Relaxed crystal structures

Cu6SnGe (Pmm2), relaxed in r2SCAN:
{"group": "Pmm2", "cell": {"a": 4.21, "b": 5.437, "c": 4.62}, "sites": [["Cu", "1a", 0, 0, 0], ["Cu", "1d", 0.5, 0.5, 0.3625], ["Cu", "2g", 0, 0.2362, 0.5], ["Cu", "2h", 0.5, 0.2351, 0.8228], ["Sn", "1b", 0, 0.5, 0.9927], ["Ge", "1c", 0.5, 0, 0.3304]]}

Cu6PbSn (Pmm2), relaxed in r2SCAN:
{"group": "Pmm2", "cell": {"a": 4.237, "b": 5.571, "c": 4.97}, "sites": [["Cu", "1a", 0, 0, 0], ["Cu", "1d", 0.5, 0.5, 0.451], ["Cu", "2g", 0, 0.243, 0.5567], ["Cu", "2h", 0.5, 0.2287, 0.8503], ["Pb", "1b", 0, 0.5, 0.0574], ["Sn", "1c", 0.5, 0, 0.3512]]}

Ag3Sn (Pmmn), relaxed in LDA:
{"group": "Pmmn", "origin": 2, "cell": {"a": 4.699, "b": 5.875, "c": 5.076}, "sites": [["Ag", "2a", 0.25, 0.25, 0.1748], ["Ag", "4e", 0.25, 0.0009, 0.6627], ["Sn", "2b", 0.25, 0.75, 0.1669]]}

LiAg2Sn (P63/mmc), relaxed in r2SCAN:
{"group": "P6_3/mmc", "cell": {"a": 4.605, "c": 8.255}, "sites": [["Li", "2a", 0, 0, 0], ["Ag", "4f", "1/3", "2/3", 0.5853], ["Sn", "2c", "1/3", "2/3", 0.25]]}
